Relaxed structures from a DFT study of the Σ27 (552)[1-10] symmetric tilt grain boundary in bcc Fe

They can include metastable forms and reference structures, such as a clean host or a free molecule. Learned potentials proposed many of the starting structures, and made any amorphous part.

One form of the boundary (Fe126, net moment 339.3 μB), relaxed in r2SCAN:
126
Lattice="8.1077 0 0 0 7.4474 0 0 0 25.0318" pbc="T T T"
Fe 2.016 7.179 0.098
Fe 6.083 7.192 0.161
Fe 4.05 5.802 0.529
Fe 8.102 5.8 0.515
Fe 2.016 4.425 0.853
Fe 6.079 4.431 0.918
Fe 4.047 3.042 1.303
Fe 8.103 3.037 1.287
Fe 2.018 1.655 1.635
Fe 6.079 1.672 1.689
Fe 4.054 0.278 2.048
Fe 8.096 0.278 2.063
Fe 2.017 6.336 2.459
Fe 6.079 6.332 2.547
Fe 4.043 4.985 2.842
Fe 8.104 4.982 2.854
Fe 2.01 3.614 3.154
Fe 6.083 3.626 3.251
Fe 4.057 2.188 3.62
Fe 8.098 2.184 3.647
Fe 2.026 0.814 3.948
Fe 6.075 0.864 4.007
Fe 8.089 6.945 4.426
Fe 4.065 6.963 4.371
Fe 2.017 5.546 4.912
Fe 0.05 4.086 5.139
Fe 3.982 4.109 5.089
Fe 6.069 5.419 5.166
Fe 2.06 2.675 5.378
Fe 6.024 2.769 5.574
Fe 4.037 1.543 6.215
Fe 1.974 0.235 6.338
Fe 6.134 0.195 6.303
Fe 0.012 1.745 6.418
Fe 3.972 6.12 6.581
Fe 0.095 6.023 6.665
Fe 1.644 3.906 7.292
Fe 7.139 3.966 7.349
Fe 4.55 3.942 7.396
Fe 6.019 6.012 8.019
Fe 2.092 6.111 8.134
Fe 6.066 1.787 8.223
Fe 4.131 0.216 8.381
Fe 8.035 0.196 8.393
Fe 2.037 1.482 8.546
Fe 0.065 2.747 9.135
Fe 4.003 2.673 9.274
Fe 6.042 4.076 9.545
Fe 2.082 4.087 9.631
Fe 0.013 5.428 9.579
Fe 4.062 5.521 9.769
Fe 6.095 6.93 10.265
Fe 2.018 6.937 10.352
Fe 0.015 0.842 10.707
Fe 4.042 0.811 10.742
Fe 6.089 2.164 11.016
Fe 2.021 2.171 11.106
Fe 4.071 3.595 11.521
Fe 8.102 3.602 11.462
Fe 6.087 4.967 11.825
Fe 2.033 4.961 11.881
Fe 0.004 6.314 12.177
Fe 4.059 6.319 12.221
Fe 6.092 0.268 12.614
Fe 2.025 0.255 12.676
Fe 0.005 1.648 13.031
Fe 4.058 1.645 13.045
Fe 2.028 3.016 13.434
Fe 6.092 3.023 13.369
Fe 0.005 4.41 13.802
Fe 4.061 4.406 13.819
Fe 2.028 5.776 14.205
Fe 6.09 5.792 14.151
Fe 0.012 7.169 14.579
Fe 4.053 7.169 14.564
Fe 6.091 1.111 14.975
Fe 2.029 1.115 15.063
Fe 0.004 2.465 15.37
Fe 4.064 2.462 15.358
Fe 6.098 3.833 15.669
Fe 2.025 3.821 15.767
Fe 4.051 5.259 16.136
Fe 0.01 5.263 16.163
Fe 2.033 6.584 16.523
Fe 6.082 6.633 16.463
Fe 0.019 0.502 16.942
Fe 4.042 0.484 16.887
Fe 6.091 1.901 17.427
Fe 4.126 3.338 17.605
Fe 2.039 2.029 17.681
Fe 8.057 3.361 17.654
Fe 6.048 4.773 17.894
Fe 2.084 4.679 18.09
Fe 4.071 5.905 18.731
Fe 1.973 7.252 18.819
Fe 8.096 5.703 18.934
Fe 6.134 7.213 18.854
Fe 4.136 1.327 19.096
Fe 8.013 1.424 19.181
Fe 6.464 3.541 19.808
Fe 0.969 3.482 19.865
Fe 3.558 3.506 19.911
Fe 2.089 1.436 20.535
Fe 6.015 1.336 20.65
Fe 2.041 5.661 20.739
Fe 3.976 7.231 20.897
Fe 0.073 7.252 20.909
Fe 6.07 5.966 21.062
Fe 8.043 4.7 21.651
Fe 4.105 4.775 21.79
Fe 8.095 2.02 22.095
Fe 2.066 3.371 22.061
Fe 6.026 3.36 22.147
Fe 4.046 1.926 22.285
Fe 2.013 0.517 22.781
Fe 6.09 0.51 22.868
Fe 8.092 6.605 23.223
Fe 4.066 6.636 23.258
Fe 2.018 5.284 23.532
Fe 6.086 5.276 23.622
Fe 0.006 3.845 23.978
Fe 4.036 3.853 24.037
Fe 2.021 2.48 24.34
Fe 6.075 2.487 24.397
Fe 4.049 1.129 24.736
Fe 8.104 1.133 24.693

One form of the boundary (Fe130, net moment 349.8 μB), relaxed in r2SCAN:
130
Lattice="8.1077 0 0 0 7.4474 0 0 0 25.8044" pbc="T T T"
Fe 3.046 3.717 0.084
Fe 7.1 3.73 0.154
Fe 1.019 2.347 0.486
Fe 5.074 2.354 0.524
Fe 3.045 0.962 0.857
Fe 7.099 0.974 0.908
Fe 1.015 7.02 1.259
Fe 5.077 7.028 1.311
Fe 3.046 5.639 1.68
Fe 7.098 5.641 1.758
Fe 1.023 4.285 2.043
Fe 5.071 4.287 2.086
Fe 3.056 2.917 2.383
Fe 7.092 2.929 2.476
Fe 1.01 1.495 2.816
Fe 5.076 1.491 2.88
Fe 3.033 0.129 3.166
Fe 7.106 0.167 3.221
Fe 1.006 6.262 3.582
Fe 5.082 6.252 3.659
Fe 3.049 4.847 4.138
Fe 1.079 3.411 4.293
Fe 5.021 3.393 4.365
Fe 7.107 4.735 4.371
Fe 2.998 1.985 4.623
Fe 7.156 2.071 4.793
Fe 1.028 0.824 5.401
Fe 3.105 6.986 5.546
Fe 7.033 6.957 5.527
Fe 5.054 1.077 5.666
Fe 1.088 5.43 5.794
Fe 4.989 5.327 5.895
Fe 3.481 3.237 6.52
Fe 0.572 3.237 6.619
Fe 6.081 3.277 6.57
Fe 7.173 5.327 7.244
Fe 2.966 5.43 7.346
Fe 7.107 1.077 7.474
Fe 0.948 6.986 7.594
Fe 5.128 6.957 7.613
Fe 3.025 0.824 7.739
Fe 5.006 2.071 8.347
Fe 1.055 1.985 8.516
Fe 2.975 3.411 8.847
Fe 7.14 3.393 8.774
Fe 5.055 4.735 8.768
Fe 1.004 4.847 9.002
Fe 7.08 6.252 9.48
Fe 3.048 6.262 9.557
Fe 5.056 0.167 9.919
Fe 1.021 0.129 9.973
Fe 3.044 1.495 10.323
Fe 7.086 1.491 10.26
Fe 5.07 2.929 10.663
Fe 0.998 2.917 10.756
Fe 3.031 4.285 11.097
Fe 7.091 4.287 11.054
Fe 5.063 5.641 11.382
Fe 1.007 5.639 11.459
Fe 7.085 7.028 11.829
Fe 3.039 7.02 11.881
Fe 5.063 0.974 12.232
Fe 1.009 0.962 12.283
Fe 7.087 2.354 12.616
Fe 3.035 2.347 12.654
Fe 5.061 3.73 12.986
Fe 1.007 3.717 13.056
Fe 3.033 5.093 13.426
Fe 7.089 5.101 13.388
Fe 1.009 6.473 13.81
Fe 5.062 6.485 13.759
Fe 3.031 0.42 14.213
Fe 7.093 0.427 14.161
Fe 5.061 1.808 14.583
Fe 1.009 1.807 14.66
Fe 7.085 3.162 14.945
Fe 3.037 3.16 14.988
Fe 5.052 4.531 15.285
Fe 1.016 4.518 15.378
Fe 7.098 5.952 15.718
Fe 3.032 5.956 15.782
Fe 1.002 7.281 16.123
Fe 5.075 7.319 16.068
Fe 7.102 1.186 16.485
Fe 3.026 1.195 16.561
Fe 5.058 2.6 17.04
Fe 7.029 4.036 17.195
Fe 1.001 2.712 17.273
Fe 3.086 4.054 17.268
Fe 5.109 5.462 17.526
Fe 0.952 5.377 17.695
Fe 7.079 6.623 18.303
Fe 1.075 0.491 18.429
Fe 5.002 0.462 18.448
Fe 3.054 6.37 18.568
Fe 7.02 2.018 18.696
Fe 3.119 2.12 18.797
Fe 4.626 4.21 19.422
Fe 2.027 4.17 19.472
Fe 7.535 4.21 19.522
Fe 0.935 2.12 20.147
Fe 5.142 2.018 20.248
Fe 1 6.37 20.376
Fe 2.979 0.491 20.515
Fe 7.159 0.462 20.496
Fe 5.082 6.623 20.641
Fe 3.102 5.377 21.249
Fe 7.052 5.462 21.418
Fe 3.053 2.712 21.671
Fe 5.132 4.036 21.749
Fe 0.967 4.054 21.676
Fe 7.103 2.6 21.904
Fe 1.028 1.195 22.383
Fe 5.06 1.186 22.459
Fe 3.052 7.281 22.821
Fe 7.087 7.319 22.876
Fe 1.022 5.956 23.162
Fe 5.064 5.952 23.226
Fe 3.038 4.518 23.566
Fe 7.11 4.531 23.659
Fe 1.017 3.16 23.956
Fe 5.077 3.162 23.999
Fe 3.045 1.807 24.284
Fe 7.1 1.808 24.361
Fe 1.023 0.42 24.731
Fe 5.069 0.427 24.783
Fe 3.045 6.473 25.134
Fe 7.099 6.485 25.185
Fe 1.02 5.093 25.518
Fe 5.073 5.101 25.556

One form of the boundary (Fe64, net moment 171 μB), relaxed in r2SCAN:
64
Lattice="4.0538 0 0 0 7.4474 0 0 0 25.5059" pbc="T T T"
Fe 2.027 5.457 0.001
Fe 0 4.08 0.36
Fe 2.027 2.662 0.799
Fe 0 1.307 1.215
Fe 2.027 7.442 1.521
Fe 0 6.01 2.039
Fe 2.027 4.59 2.288
Fe 0 3.325 2.612
Fe 2.027 1.906 3.362
Fe 0 0.49 3.673
Fe 2.027 6.485 3.656
Fe 0 2.761 4.818
Fe 2.027 4.214 4.801
Fe 0 5.63 5.112
Fe 2.027 7.049 5.862
Fe 0 0.867 6.186
Fe 2.027 2.286 6.435
Fe 0 3.719 6.953
Fe 2.027 5.031 7.259
Fe 0 6.386 7.675
Fe 2.027 0.356 8.114
Fe 0 1.733 8.473
Fe 2.027 3.107 8.847
Fe 0 4.487 9.267
Fe 2.027 5.853 9.622
Fe 0 7.24 10.033
Fe 2.027 1.177 10.437
Fe 0 2.546 10.79
Fe 2.027 3.931 11.194
Fe 0 5.318 11.605
Fe 2.027 6.684 11.96
Fe 0 0.617 12.38
Fe 2.027 1.99 12.754
Fe 0 3.367 13.113
Fe 2.027 4.785 13.552
Fe 0 6.14 13.968
Fe 2.027 0.005 14.274
Fe 0 1.438 14.792
Fe 2.027 2.857 15.041
Fe 0 4.122 15.365
Fe 2.027 5.541 16.115
Fe 2.027 0.963 16.409
Fe 0 6.957 16.426
Fe 2.027 3.233 17.554
Fe 0 4.687 17.571
Fe 0 1.817 17.865
Fe 2.027 0.399 18.615
Fe 0 6.581 18.939
Fe 2.027 5.161 19.188
Fe 0 3.729 19.706
Fe 2.027 2.417 20.012
Fe 0 1.061 20.428
Fe 2.027 7.091 20.867
Fe 0 5.714 21.226
Fe 2.027 4.341 21.6
Fe 0 2.96 22.02
Fe 2.027 1.595 22.375
Fe 0 0.207 22.786
Fe 2.027 6.27 23.19
Fe 0 4.901 23.543
Fe 2.027 3.517 23.947
Fe 0 2.129 24.358
Fe 2.027 0.763 24.713
Fe 0 6.83 25.133

One form of the boundary (Fe66, net moment 176.5 μB), relaxed in r2SCAN:
66
Lattice="4.0538 0 0 0 7.4474 0 0 0 26.2922" pbc="T T T"
Fe 3.04 5.586 0.042
Fe 1.013 4.214 0.407
Fe 3.04 2.828 0.827
Fe 1.013 1.441 1.22
Fe 3.04 0.073 1.584
Fe 1.013 6.139 2.016
Fe 3.04 4.769 2.377
Fe 1.013 3.393 2.728
Fe 3.04 1.972 3.181
Fe 1.013 0.618 3.593
Fe 3.04 6.754 3.9
Fe 1.013 5.32 4.42
Fe 3.04 3.902 4.663
Fe 1.013 2.638 4.988
Fe 3.04 1.217 5.739
Fe 3.04 5.79 6.039
Fe 1.013 7.246 6.049
Fe 1.013 2.066 7.192
Fe 3.04 3.522 7.181
Fe 1.013 4.94 7.492
Fe 3.04 6.361 8.243
Fe 1.013 0.179 8.568
Fe 3.04 1.596 8.811
Fe 1.013 3.03 9.331
Fe 3.04 4.341 9.638
Fe 1.013 5.696 10.05
Fe 3.04 7.116 10.502
Fe 1.013 1.046 10.854
Fe 3.04 2.416 11.214
Fe 1.013 3.796 11.647
Fe 3.04 5.165 12.011
Fe 1.013 6.552 12.404
Fe 3.04 0.49 12.823
Fe 1.013 1.862 13.188
Fe 3.04 3.233 13.554
Fe 1.013 4.619 13.973
Fe 3.04 6.006 14.366
Fe 1.013 7.375 14.73
Fe 3.04 1.308 15.162
Fe 1.013 2.678 15.523
Fe 3.04 4.055 15.874
Fe 1.013 5.475 16.327
Fe 3.04 6.83 16.739
Fe 1.013 0.694 17.046
Fe 3.04 2.128 17.566
Fe 1.013 3.545 17.809
Fe 3.04 4.81 18.134
Fe 1.013 6.231 18.885
Fe 3.04 0.202 19.196
Fe 1.013 1.658 19.185
Fe 1.013 3.925 20.327
Fe 3.04 5.382 20.338
Fe 3.04 2.507 20.638
Fe 1.013 1.086 21.389
Fe 3.04 7.269 21.714
Fe 1.013 5.851 21.957
Fe 3.04 4.418 22.477
Fe 1.013 3.106 22.784
Fe 3.04 1.751 23.196
Fe 1.013 0.331 23.649
Fe 3.04 6.402 24
Fe 1.013 5.032 24.361
Fe 3.04 3.651 24.793
Fe 1.013 2.282 25.157
Fe 3.04 0.896 25.55
Fe 1.013 6.957 25.969

One form of the boundary (Fe70, net moment 188 μB), relaxed in r2SCAN:
70
Lattice="4.0538 0 0 0 7.4474 0 0 0 27.8662" pbc="T T T"
Fe 0 6.956 0.003
Fe 2.027 5.568 0.418
Fe 0 4.183 0.818
Fe 2.027 2.811 1.2
Fe 0 1.443 1.565
Fe 2.027 0.069 1.967
Fe 0 6.127 2.311
Fe 2.027 4.72 2.798
Fe 0 3.317 3.167
Fe 2.027 2.038 3.567
Fe 0 0.651 3.84
Fe 2.027 6.657 4.336
Fe 0 5.19 4.551
Fe 2.027 3.986 5.415
Fe 0 2.547 5.685
Fe 2.027 1.135 5.819
Fe 0 7.041 5.96
Fe 0 4.856 6.96
Fe 2.027 6.654 7.31
Fe 0 1.007 7.775
Fe 2.027 2.499 7.792
Fe 0 3.409 8.716
Fe 2.027 4.84 8.843
Fe 0 6.287 9.128
Fe 2.027 0.261 9.579
Fe 0 1.57 10.136
Fe 2.027 2.981 10.445
Fe 0 4.396 10.886
Fe 2.027 5.761 11.192
Fe 0 7.096 11.581
Fe 2.027 1.037 11.994
Fe 0 2.434 12.422
Fe 2.027 3.818 12.794
Fe 0 5.194 13.181
Fe 2.027 6.561 13.546
Fe 0 0.492 13.936
Fe 2.027 1.879 14.351
Fe 0 3.264 14.751
Fe 2.027 4.637 15.133
Fe 0 6.005 15.498
Fe 2.027 7.378 15.9
Fe 0 1.32 16.244
Fe 2.027 2.728 16.732
Fe 0 4.13 17.1
Fe 2.027 5.409 17.5
Fe 0 6.796 17.773
Fe 2.027 0.79 18.269
Fe 0 2.257 18.484
Fe 2.027 3.461 19.348
Fe 0 4.901 19.618
Fe 2.027 6.313 19.752
Fe 0 0.406 19.893
Fe 0 2.591 20.893
Fe 2.027 0.793 21.243
Fe 2.027 4.948 21.725
Fe 0 6.44 21.709
Fe 0 4.038 22.649
Fe 2.027 2.607 22.776
Fe 0 1.161 23.061
Fe 2.027 7.186 23.512
Fe 0 5.877 24.069
Fe 2.027 4.466 24.378
Fe 0 3.051 24.819
Fe 2.027 1.686 25.125
Fe 0 0.352 25.514
Fe 2.027 6.41 25.927
Fe 0 5.013 26.355
Fe 2.027 3.629 26.728
Fe 0 2.254 27.114
Fe 2.027 0.886 27.479

One form of the boundary (Fe128, net moment 344.9 μB), relaxed in r2SCAN:
128
Lattice="8.1077 0 0 0 7.4474 0 0 0 25.5353" pbc="T T T"
Fe 1.014 5.227 0.048
Fe 5.063 5.22 0.064
Fe 7.095 3.854 0.438
Fe 3.035 3.859 0.455
Fe 1.016 2.482 0.81
Fe 5.06 2.491 0.807
Fe 3.04 1.104 1.242
Fe 7.09 1.096 1.178
Fe 1.007 7.148 1.585
Fe 5.069 7.149 1.593
Fe 3.039 5.821 2.044
Fe 7.093 5.743 2.052
Fe 1.027 4.407 2.383
Fe 5.05 4.404 2.39
Fe 3.039 3.007 2.839
Fe 7.093 3.049 2.769
Fe 0.949 1.589 3.107
Fe 5.128 1.591 3.109
Fe 7.094 0.255 3.491
Fe 3.038 0.489 3.694
Fe 1.034 6.417 3.911
Fe 5.044 6.42 3.914
Fe 3.039 5.023 4.412
Fe 1.201 3.38 4.611
Fe 4.874 3.378 4.618
Fe 7.093 4.698 4.691
Fe 7.09 2.113 5.074
Fe 7.095 6.942 5.735
Fe 1.075 0.967 5.78
Fe 5.002 0.966 5.785
Fe 3.039 6.969 5.928
Fe 1.08 5.372 6.029
Fe 5.002 5.375 6.03
Fe 3.034 2.686 6.351
Fe 0.298 3.257 6.84
Fe 5.777 3.258 6.847
Fe 7.095 5.269 7.443
Fe 3.042 5.14 7.457
Fe 7.095 1.091 7.58
Fe 0.923 6.872 7.827
Fe 5.161 6.87 7.831
Fe 3.044 0.615 8.093
Fe 1.074 1.893 8.607
Fe 5.012 1.89 8.619
Fe 3.044 3.252 8.912
Fe 7.096 3.295 8.973
Fe 1.015 4.692 9.124
Fe 5.07 4.694 9.136
Fe 3.043 6.101 9.691
Fe 7.097 6.136 9.696
Fe 1.044 0.025 10.153
Fe 5.04 0.018 10.162
Fe 7.095 1.36 10.432
Fe 3.043 1.396 10.514
Fe 0.998 2.795 10.885
Fe 5.086 2.792 10.893
Fe 3.045 4.152 11.236
Fe 7.094 4.157 11.26
Fe 1.021 5.505 11.606
Fe 5.065 5.504 11.631
Fe 3.042 6.89 12.05
Fe 7.098 6.901 12.031
Fe 1.017 0.853 12.443
Fe 5.068 0.836 12.461
Fe 3.045 2.227 12.831
Fe 7.094 2.22 12.816
Fe 1.012 3.594 13.205
Fe 5.073 3.589 13.223
Fe 3.047 4.957 13.575
Fe 7.091 4.966 13.578
Fe 1.017 6.351 13.946
Fe 5.067 6.344 14.01
Fe 3.038 0.298 14.361
Fe 7.1 0.299 14.352
Fe 5.069 1.626 14.812
Fe 1.015 1.704 14.82
Fe 3.058 3.043 15.157
Fe 7.081 3.04 15.15
Fe 1.015 4.399 15.537
Fe 5.069 4.441 15.606
Fe 2.98 5.857 15.877
Fe 7.158 5.858 15.875
Fe 1.014 7.192 16.258
Fe 5.069 6.958 16.461
Fe 3.064 1.027 16.682
Fe 7.073 1.031 16.679
Fe 5.068 2.425 17.18
Fe 3.234 4.07 17.385
Fe 6.907 4.067 17.379
Fe 1.015 2.75 17.459
Fe 1.017 5.335 17.842
Fe 1.013 0.505 18.502
Fe 7.033 6.481 18.548
Fe 3.105 6.481 18.552
Fe 5.069 0.479 18.696
Fe 3.105 2.073 18.797
Fe 7.028 2.075 18.797
Fe 5.074 4.761 19.118
Fe 2.331 4.189 19.615
Fe 7.81 4.19 19.608
Fe 1.013 2.178 20.211
Fe 5.066 2.307 20.225
Fe 1.012 6.356 20.348
Fe 2.947 0.577 20.598
Fe 7.185 0.576 20.595
Fe 5.064 6.833 20.861
Fe 3.096 5.557 21.387
Fe 7.033 5.555 21.374
Fe 1.012 4.153 21.741
Fe 5.064 4.195 21.68
Fe 3.038 2.754 21.903
Fe 7.092 2.756 21.892
Fe 1.011 1.311 22.464
Fe 5.065 1.347 22.458
Fe 3.068 7.429 22.93
Fe 7.064 7.422 22.92
Fe 1.012 6.088 23.2
Fe 5.065 6.051 23.282
Fe 3.021 4.656 23.661
Fe 7.109 4.652 23.652
Fe 1.014 3.29 24.028
Fe 5.062 3.295 24.004
Fe 3.043 1.944 24.399
Fe 7.087 1.942 24.374
Fe 1.01 0.546 24.798
Fe 5.066 0.557 24.817
Fe 3.039 6.611 25.228
Fe 7.09 6.594 25.211

One form of the boundary (Fe66, net moment 177 μB), relaxed in r2SCAN:
66
Lattice="4.0538 0 0 0 7.4474 0 0 0 26.2869" pbc="T T T"
Fe 2.027 5.569 -0.001
Fe 0 4.192 0.394
Fe 2.027 2.82 0.759
Fe 0 1.442 1.166
Fe 2.027 0.054 1.516
Fe 0 6.099 1.981
Fe 2.027 4.696 2.346
Fe 0 3.415 2.758
Fe 2.027 2.026 3.036
Fe 0 0.58 3.528
Fe 2.027 6.562 3.742
Fe 0 5.358 4.603
Fe 2.027 3.919 4.873
Fe 0 2.51 5.01
Fe 2.027 0.967 5.149
Fe 2.027 6.229 6.146
Fe 0 0.583 6.501
Fe 2.027 2.382 6.962
Fe 0 3.871 6.986
Fe 2.027 4.786 7.904
Fe 0 6.218 8.033
Fe 2.027 0.217 8.318
Fe 0 1.635 8.767
Fe 2.027 2.944 9.32
Fe 0 4.356 9.632
Fe 2.027 5.775 10.068
Fe 0 7.142 10.382
Fe 2.027 1.03 10.783
Fe 0 2.414 11.183
Fe 2.027 3.806 11.592
Fe 0 5.193 11.971
Fe 2.027 6.573 12.363
Fe 0 0.499 12.74
Fe 2.027 1.878 13.142
Fe 0 3.255 13.537
Fe 2.027 4.628 13.903
Fe 0 6.006 14.309
Fe 2.027 7.393 14.66
Fe 0 1.349 15.125
Fe 2.027 2.751 15.49
Fe 0 4.032 15.902
Fe 2.027 5.421 16.179
Fe 0 6.867 16.671
Fe 2.027 0.885 16.886
Fe 0 2.089 17.746
Fe 2.027 3.528 18.017
Fe 0 4.937 18.154
Fe 2.027 6.48 18.293
Fe 2.027 1.218 19.289
Fe 0 6.865 19.644
Fe 0 3.576 20.13
Fe 2.027 5.065 20.106
Fe 2.027 2.662 21.047
Fe 0 1.23 21.177
Fe 2.027 7.23 21.461
Fe 0 5.813 21.91
Fe 2.027 4.504 22.464
Fe 0 3.092 22.776
Fe 2.027 1.672 23.212
Fe 0 0.305 23.526
Fe 2.027 6.417 23.926
Fe 0 5.034 24.326
Fe 2.027 3.641 24.735
Fe 0 2.255 25.115
Fe 2.027 0.875 25.507
Fe 0 6.948 25.883

The cleaved cell (Fe130, net moment 353.2 μB), relaxed in r2SCAN:
130
Lattice="8.1077 0 0 0 7.4474 0 0 0 38.8044" pbc="T T F"
Fe 0.994 4.017 6.927
Fe 3.105 5.331 7.212
Fe 6.992 5.334 7.207
Fe 0.995 6.662 7.505
Fe 5.047 6.878 7.538
Fe 2.982 0.677 7.893
Fe 7.112 0.679 7.886
Fe 5.046 2.078 8.19
Fe 0.994 2.001 8.345
Fe 2.983 3.387 8.673
Fe 7.111 3.388 8.665
Fe 5.046 4.775 8.928
Fe 0.993 4.808 9.105
Fe 3.034 6.188 9.447
Fe 7.06 6.19 9.44
Fe 5.046 0.148 9.815
Fe 0.994 0.11 9.854
Fe 3.018 1.501 10.233
Fe 7.075 1.501 10.222
Fe 5.046 2.888 10.554
Fe 0.993 2.875 10.651
Fe 3.024 4.262 11.005
Fe 7.068 4.263 10.994
Fe 0.994 5.64 11.418
Fe 5.045 5.647 11.351
Fe 3.02 7.018 11.782
Fe 7.074 7.02 11.766
Fe 5.046 0.965 12.143
Fe 0.994 0.947 12.194
Fe 7.074 2.335 12.549
Fe 3.019 2.33 12.566
Fe 5.044 3.707 12.897
Fe 0.996 3.698 12.968
Fe 3.02 5.086 13.338
Fe 7.073 5.087 13.318
Fe 0.995 6.467 13.74
Fe 5.047 6.478 13.683
Fe 3.016 0.411 14.124
Fe 7.079 0.417 14.088
Fe 5.046 1.802 14.504
Fe 0.997 1.799 14.58
Fe 3.023 3.152 14.904
Fe 7.071 3.153 14.872
Fe 5.037 4.522 15.202
Fe 1.003 4.51 15.297
Fe 7.085 5.946 15.646
Fe 3.019 5.951 15.699
Fe 0.991 7.274 16.049
Fe 5.06 7.316 15.99
Fe 7.092 1.176 16.408
Fe 3.012 1.188 16.478
Fe 5.046 2.594 16.957
Fe 7.017 4.029 17.119
Fe 0.99 2.707 17.192
Fe 3.075 4.048 17.184
Fe 5.097 5.458 17.435
Fe 0.942 5.37 17.614
Fe 7.069 6.617 18.225
Fe 1.064 0.489 18.351
Fe 4.995 0.458 18.369
Fe 3.044 6.37 18.481
Fe 7.01 2.017 18.616
Fe 3.113 2.116 18.714
Fe 4.627 4.21 19.335
Fe 2.027 4.169 19.391
Fe 7.535 4.205 19.443
Fe 0.931 2.121 20.066
Fe 5.134 2.018 20.166
Fe 0.995 6.366 20.289
Fe 2.971 0.491 20.433
Fe 7.155 0.462 20.409
Fe 5.076 6.627 20.558
Fe 3.098 5.38 21.169
Fe 7.046 5.464 21.334
Fe 3.049 2.713 21.595
Fe 0.965 4.057 21.596
Fe 5.126 4.04 21.664
Fe 7.099 2.603 21.817
Fe 1.026 1.2 22.304
Fe 5.055 1.188 22.376
Fe 3.048 7.287 22.737
Fe 7.086 7.326 22.782
Fe 1.02 5.967 23.078
Fe 5.06 5.96 23.136
Fe 3.034 4.525 23.491
Fe 7.11 4.536 23.567
Fe 1.017 3.168 23.878
Fe 5.073 3.169 23.911
Fe 3.041 1.817 24.209
Fe 7.101 1.815 24.271
Fe 1.024 0.429 24.66
Fe 5.065 0.436 24.695
Fe 3.042 6.488 25.051
Fe 7.1 6.497 25.08
Fe 1.02 5.108 25.443
Fe 5.07 5.108 25.465
Fe 3.042 3.72 25.831
Fe 7.103 3.726 25.867
Fe 1.02 2.352 26.215
Fe 5.071 2.358 26.232
Fe 3.044 0.978 26.604
Fe 7.1 0.981 26.624
Fe 1.021 7.04 27.002
Fe 5.07 7.043 27.017
Fe 3.044 5.659 27.38
Fe 7.101 5.665 27.397
Fe 1.02 4.284 27.791
Fe 5.071 4.285 27.8
Fe 3.045 2.91 28.162
Fe 7.1 2.912 28.181
Fe 1.02 1.536 28.56
Fe 5.071 1.536 28.57
Fe 3.044 0.136 28.925
Fe 7.101 0.139 28.938
Fe 1.019 6.224 29.344
Fe 5.072 6.225 29.35
Fe 3.045 4.823 29.715
Fe 7.1 4.828 29.724
Fe 1.019 3.413 30.226
Fe 5.072 3.415 30.23
Fe 3.045 2.005 30.425
Fe 7.1 2.01 30.437
Fe 1.019 0.712 30.939
Fe 5.072 0.714 30.944
Fe 3.046 6.757 31.237
Fe 7.1 6.755 31.25
Fe 1.021 5.465 31.663
Fe 5.07 5.465 31.667
Fe 3.044 3.944 31.868
Fe 7.101 3.955 31.878
